Relaxed crystal structures

Tb7MnI12 (R-3), relaxed in r2SCAN+rVV10:
{"group": "R-3", "cell": {"a": 15.451, "c": 10.709}, "sites": [["Tb", "3a", 0, 0, 0], ["Tb", "18f", 0.0443, 0.1604, 0.3583], ["Mn", "3b", 0, 0, 0.5], ["I", "18f", 0.016, 0.5872, 0.1594], ["I", "18f", 0.0508, 0.1819, 0.8402]]}

CaMn7O12 (Im-3), relaxed in r2SCAN+rVV10:
{"group": "Im-3", "cell": {"a": 7.342}, "sites": [["Ca", "2a", 0, 0, 0], ["Mn", "6b", 0, 0.5, 0.5], ["Mn", "8c", 0.25, 0.25, 0.25], ["O", "24g", 0, 0.1787, 0.3087]]}

SrCa2Mn6P6 (R-3), relaxed in r2SCAN+rVV10:
{"group": "R-3", "cell": {"a": 7.086, "c": 20.526}, "sites": [["Sr", "3a", 0, 0, 0], ["Ca", "6c", 0, 0, 0.3333], ["Mn", "18f", 0.3366, 0.002, 0.2064], ["P", "18f", 0.3393, 0.0007, 0.0897]]}

SrCa2Mn6N6 (R-3), relaxed in r2SCAN+rVV10:
{"group": "R-3", "cell": {"a": 6.126, "c": 17.881}, "sites": [["Sr", "3a", 0, 0, 0], ["Ca", "6c", 0, 0, 0.3332], ["Mn", "18f", 0.3328, -0.0006, 0.2065], ["N", "18f", 0.3389, -0.0002, 0.0922]]}

BaSr2Mn6N6 (R-3), relaxed in r2SCAN+rVV10:
{"group": "R-3", "cell": {"a": 6.246, "c": 18.789}, "sites": [["Ba", "3a", 0, 0, 0], ["Sr", "6c", 0, 0, 0.3328], ["Mn", "18f", 0.3352, 0.0005, 0.2053], ["N", "18f", 0.3407, 0.0001, 0.0981]]}

Ca2MgMn6P6 (R-3), relaxed in r2SCAN+rVV10:
{"group": "R-3", "cell": {"a": 6.951, "c": 20.001}, "sites": [["Mg", "3a", 0, 0, 0], ["Ca", "6c", 0, 0, 0.3334], ["Mn", "18f", 0.3274, 0.9938, 0.2087], ["P", "18f", 0.3245, 0.9992, 0.0867]]}

CaMg2Mn6P6 (R-3), relaxed in r2SCAN+rVV10:
{"group": "R-3", "cell": {"a": 6.906, "c": 19.531}, "sites": [["Ca", "3a", 0, 0, 0], ["Mg", "6c", 0, 0, 0.3336], ["Mn", "18f", 0.3404, 0.0008, 0.2097], ["P", "18f", 0.3439, 0.0045, 0.0846]]}

CaMg2Mn6P6 (P-3m1), relaxed in r2SCAN+rVV10:
{"group": "P-3m1", "cell": {"a": 4.044, "c": 19.093}, "sites": [["Ca", "1a", 0, 0, 0], ["P", "2d", "1/3", "2/3", 0.0941], ["Mg", "2d", "1/3", "2/3", 0.8643], ["Mn", "2d", "1/3", "2/3", 0.2319], ["P", "2d", "1/3", "2/3", 0.729], ["Mn", "2c", 0, 0, 0.3435], ["P", "2d", "1/3", "2/3", 0.4189], ["Mn", "2d", "1/3", "2/3", 0.5457]]}

CaMg2Mn6P6 (P-3m1), relaxed in r2SCAN+rVV10:
{"group": "P-3m1", "cell": {"a": 3.988, "c": 19.514}, "sites": [["Ca", "1a", 0, 0, 0], ["P", "2d", "1/3", "2/3", 0.0931], ["Mn", "2d", "1/3", "2/3", 0.8684], ["Mn", "2d", "1/3", "2/3", 0.2196], ["P", "2d", "1/3", "2/3", 0.7422], ["Mg", "2c", 0, 0, 0.3377], ["P", "2d", "1/3", "2/3", 0.4179], ["Mn", "2d", "1/3", "2/3", 0.5443]]}
